Relaxed structures: Fm-3m TiN(100) on Pnma ThS2(100)

4 cells of TiN(100) on 1 of ThS2(100), with [001] along [010]; the film is strained by +1.9% and +1.2% in the plane and −0.4% along its normal. The learned potential PET-MAD placed the film on the substrate, for up to three pairs of terminations. DFT then relaxed up to 6 Å on each side of the interface, with the rest of the substrate held and the rest of the film rigid, and the same atoms of each slab alone.

The interface (24 N, 28 S, 14 Th and 24 Ti atoms), relaxed in r2SCAN+rVV10:
90
Lattice="4.2853 0 0 0 8.6242 0 0 0 51.2" pbc="T T F"
S 1.071 6.883 6.593
S 3.212 4.222 7.117
Th 3.212 7.221 8.19
Th 1.069 3.412 8.524
S 1.073 0.678 8.783
S 1.069 5.776 9.964
S 3.212 2.836 10.47
S 3.215 8.03 11.024
Th 1.072 1.033 11.849
Th 3.214 5.377 12.017
S 1.071 3.708 12.713
S 1.071 7.197 13.52
S 3.214 1.428 13.939
S 3.214 4.916 14.746
Th 1.071 3.29 15.541
Th 3.214 7.602 15.553
S 1.071 0.604 16.348
S 1.071 5.74 17.155
S 3.214 2.884 17.573
S 3.214 8.02 18.38
Th 1.071 1.022 19.176
Th 3.214 5.334 19.187
S 1.071 3.708 19.983
S 1.071 7.197 20.79
S 3.214 1.428 21.208
S 3.214 4.916 22.015
Th 1.071 3.29 22.81
Th 3.214 7.602 22.822
S 1.071 0.604 23.617
S 1.071 5.74 24.424
S 3.214 2.884 24.843
S 3.214 8.02 25.65
Th 1.071 1.026 26.382
Th 3.214 5.393 26.51
S 1.072 3.76 27.278
S 1.073 7.19 28.01
S 3.215 1.494 28.368
S 3.215 4.893 29.783
Th 1.073 2.988 29.924
Th 3.216 7.789 29.98
S 3.217 1.754 31.463
S 1.074 7.501 31.595
N 1.079 1.547 34.09
Ti 3.222 1.576 34.067
N 3.222 3.715 34.092
N 1.079 5.81 34.131
Ti 1.079 7.975 34.092
N 3.222 7.985 34.105
Ti 1.079 3.709 34.227
Ti 3.222 5.817 34.212
N 3.222 1.539 36.144
Ti 1.079 1.472 36.187
Ti 3.222 3.635 36.22
N 1.079 3.694 36.176
N 3.222 5.842 36.174
Ti 1.079 5.904 36.219
N 1.079 8.001 36.154
Ti 3.222 8.068 36.187
N 1.08 1.533 38.306
Ti 3.223 1.57 38.267
Ti 1.08 3.709 38.281
N 3.222 3.69 38.316
Ti 3.222 5.817 38.277
N 1.079 5.853 38.317
Ti 1.08 7.986 38.27
N 3.222 8.006 38.306
Ti 1.079 1.537 40.402
N 3.224 1.537 40.375
N 1.082 3.693 40.375
Ti 3.222 3.693 40.402
Ti 1.079 5.849 40.402
N 3.224 5.849 40.375
N 1.082 8.005 40.375
Ti 3.222 8.005 40.402
N 1.081 1.535 42.493
Ti 3.223 1.535 42.473
Ti 1.08 3.691 42.473
N 3.224 3.691 42.493
N 1.081 5.847 42.493
Ti 3.223 5.848 42.473
Ti 1.08 8.004 42.473
N 3.224 8.003 42.493
Ti 1.082 1.534 44.458
Ti 3.225 3.69 44.458
Ti 1.082 5.846 44.458
Ti 3.225 8.002 44.458
N 3.226 1.537 44.624
N 1.083 3.693 44.624
N 3.226 5.849 44.624
N 1.083 8.005 44.624

The strained slab of Fm-3m TiN(100) alone (24 N and 24 Ti atoms), relaxed in r2SCAN+rVV10:
48
Lattice="4.2853 0 0 0 8.6242 0 0 0 24" pbc="T T F"
N 1.082 1.557 6.716
N 3.225 3.713 6.716
N 1.083 5.869 6.716
N 3.225 8.025 6.716
Ti 3.225 1.556 6.871
Ti 1.082 3.712 6.87
Ti 3.225 5.869 6.87
Ti 1.082 8.025 6.871
N 3.225 1.557 8.838
N 1.082 3.713 8.838
N 3.225 5.869 8.838
N 1.083 8.025 8.838
Ti 1.083 1.557 8.887
Ti 3.225 3.713 8.887
Ti 1.083 5.869 8.887
Ti 3.225 8.024 8.887
Ti 3.225 1.557 10.934
Ti 1.083 3.712 10.933
Ti 3.225 5.869 10.934
Ti 1.083 8.025 10.933
N 1.083 1.556 10.979
N 3.226 3.713 10.979
N 1.082 5.868 10.979
N 3.225 8.025 10.979
N 3.227 1.557 13.038
N 1.084 3.713 13.038
N 3.227 5.869 13.038
N 1.084 8.025 13.038
Ti 1.082 1.558 13.065
Ti 3.224 3.714 13.065
Ti 1.082 5.87 13.065
Ti 3.224 8.026 13.065
Ti 3.225 1.556 15.136
Ti 1.082 3.712 15.136
Ti 3.225 5.868 15.136
Ti 1.082 8.024 15.136
N 1.084 1.556 15.156
N 3.226 3.712 15.156
N 1.084 5.868 15.156
N 3.226 8.024 15.156
Ti 1.084 1.555 17.121
Ti 3.227 3.711 17.121
Ti 1.084 5.867 17.121
Ti 3.227 8.023 17.121
N 3.228 1.558 17.288
N 1.085 3.714 17.288
N 3.228 5.87 17.288
N 1.085 8.026 17.288
